Relaxed surfaces of AuAg2InBi2 (Cmcm)

Miller indices refer to the conventional cell with roughly a = 13.7 Å, b = 7.8 Å, c = 5.6 Å. A slab's termination, or an adsorbate's site, needn't be the most stable one. Unless it was free, the lattice is the bulk crystal's, which may come from another functional.

A (310) slab (8 Ag, 4 Au, 8 Bi and 4 In atoms), relaxed in RPBE with the first 10 atoms held:
24
Lattice="5.7358 0 0 0 14.1441 0 0 0 20.9403" pbc="T T F"
Ag 0 11.446 8.641
Ag 2.868 11.446 8.641
In 1.434 9.048 9.712
Bi 1.434 13.89 9.747
Bi 1.434 4.433 9.798
Bi 4.302 2.366 11.143
Bi 4.302 7.054 11.194
In 4.302 11.895 11.228
Ag 0 9.497 12.299
Ag 2.868 9.497 12.299
Bi 4.302 9.175 7.241
Bi 4.302 13.872 7.455
In 4.302 4.536 7.718
Ag 0.013 2.1 8.402
Ag 2.855 2.1 8.402
Au 0.032 6.904 8.407
Au 2.835 6.904 8.407
Ag 2.881 4.699 12.538
Ag 5.723 4.699 12.538
Au 2.9 14.039 12.533
Au 5.703 14.039 12.533
In 1.434 2.263 13.223
Bi 1.434 7.071 13.485
Bi 1.434 11.768 13.699

A (310) slab with H added as an adsorbate (8 Ag, 4 Au, 8 Bi, 1 H and 4 In atoms), relaxed in RPBE with the first 12 atoms held:
25
Lattice="5.7358 0 0 0 14.1441 0 0 0 20.9403" pbc="T T F"
Bi 4.302 9.175 5.991
Bi 4.302 13.872 6.205
In 4.302 4.536 6.468
Ag 0.013 2.1 7.152
Ag 2.855 2.1 7.152
Au 0.032 6.904 7.157
Au 2.835 6.904 7.157
Ag 0 11.446 7.391
Ag 2.868 11.446 7.391
Bi 1.434 4.433 8.548
In 1.434 9.048 8.462
Bi 1.434 13.89 8.497
Bi 4.302 1.951 10.141
In 4.302 11.535 10.191
Bi 4.302 6.659 10.382
Ag 0.008 9.125 11.11
Ag 2.86 9.125 11.11
Au 2.915 13.728 11.449
Au 5.688 13.728 11.449
Ag 0.004 4.268 11.451
Ag 2.864 4.268 11.451
H 1.434 10.348 11.742
In 1.434 1.895 12.212
Bi 1.434 6.676 12.424
Bi 1.434 11.889 13.004

A (310) slab with H added as an adsorbate (8 Ag, 4 Au, 8 Bi, 1 H and 4 In atoms), relaxed in RPBE with the first 12 atoms held:
25
Lattice="5.7358 0 0 0 14.1441 0 0 0 20.9403" pbc="T T F"
Bi 4.302 9.175 5.991
Bi 4.302 13.872 6.205
In 4.302 4.536 6.468
Ag 0.013 2.1 7.152
Ag 2.855 2.1 7.152
Au 0.032 6.904 7.157
Au 2.835 6.904 7.157
Ag 0 11.446 7.391
Ag 2.868 11.446 7.391
Bi 1.434 4.433 8.548
In 1.434 9.048 8.462
Bi 1.434 13.89 8.497
In 4.302 11.512 10.202
Bi 4.302 1.953 10.348
Bi 4.302 6.809 10.356
Ag 0.029 9.241 11.241
Ag 2.839 9.241 11.241
Ag 0.009 4.34 11.437
Ag 2.859 4.34 11.437
Au 2.883 13.711 11.408
Au 5.72 13.711 11.408
In 1.434 1.902 12.306
Bi 1.434 6.768 12.389
Bi 1.434 11.525 12.649
H 1.434 1.945 14.073

A (310) slab with S added as an adsorbate (8 Ag, 4 Au, 8 Bi, 4 In and 1 S atoms), relaxed in RPBE with the first 12 atoms held:
25
Lattice="5.7358 0 0 0 14.1441 0 0 0 20.9403" pbc="T T F"
Bi 4.302 9.175 5.991
Bi 4.302 13.872 6.205
In 4.302 4.536 6.468
Ag 0.013 2.1 7.152
Ag 2.855 2.1 7.152
Au 0.032 6.904 7.157
Au 2.835 6.904 7.157
Ag 0 11.446 7.391
Ag 2.868 11.446 7.391
Bi 1.434 4.433 8.548
In 1.434 9.048 8.462
Bi 1.434 13.89 8.497
In 4.346 11.234 9.953
Bi 4.29 1.179 10.06
Bi 4.24 6.966 10.301
Ag 2.766 9.313 11.341
Ag 2.797 4.449 11.406
Au 2.851 13.186 11.43
Ag 5.701 4.506 11.469
Ag 5.696 9.247 11.48
Au 0.005 13.226 11.454
S 4.262 2.625 12.335
Bi 1.439 6.812 12.355
In 1.399 1.564 12.66
Bi 1.408 11.322 13.029

A (310) slab with S added as an adsorbate (8 Ag, 4 Au, 8 Bi, 4 In and 1 S atoms), relaxed in RPBE with the first 12 atoms held:
25
Lattice="5.7358 0 0 0 14.1441 0 0 0 20.9403" pbc="T T F"
Bi 4.302 9.175 5.991
Bi 4.302 13.872 6.205
In 4.302 4.536 6.468
Ag 0.013 2.1 7.152
Ag 2.855 2.1 7.152
Au 0.032 6.904 7.157
Au 2.835 6.904 7.157
Ag 0 11.446 7.391
Ag 2.868 11.446 7.391
Bi 1.434 4.433 8.548
In 1.434 9.048 8.462
Bi 1.434 13.89 8.497
In 4.249 11.648 10.028
Bi 4.372 2.048 10.151
Bi 4.362 6.888 10.38
Ag 2.82 9.288 11.149
Ag 0.036 4.449 11.41
Ag 2.905 4.439 11.389
Ag 5.73 9.352 11.359
Au 2.882 13.896 11.388
Au 5.73 13.861 11.449
In 1.464 2.06 12.205
Bi 1.498 6.863 12.424
S 5.637 11.608 12.711
Bi 2.565 11.553 12.977

A (310) slab (8 Ag, 4 Au, 8 Bi and 4 In atoms), relaxed in RPBE with the first 12 atoms held:
24
Lattice="5.7358 0 0 0 14.1441 0 0 0 20.9403" pbc="T T F"
Bi 4.302 9.175 5.991
Bi 4.302 13.872 6.205
In 4.302 4.536 6.468
Ag 0.013 2.1 7.152
Ag 2.855 2.1 7.152
Au 0.032 6.904 7.157
Au 2.835 6.904 7.157
Ag 0 11.446 7.391
Ag 2.868 11.446 7.391
Bi 1.434 4.433 8.548
In 1.434 9.048 8.462
Bi 1.434 13.89 8.497
Bi 4.302 2.123 10.147
In 4.302 11.671 10.166
Bi 4.299 6.98 10.401
Ag 0.034 9.42 11.236
Ag 2.834 9.424 11.237
Ag 0.001 4.496 11.396
Ag 2.866 4.494 11.396
Au 2.898 13.857 11.401
Au 5.708 13.857 11.398
In 1.433 2.072 12.168
Bi 1.434 6.913 12.408
Bi 1.435 11.691 12.661
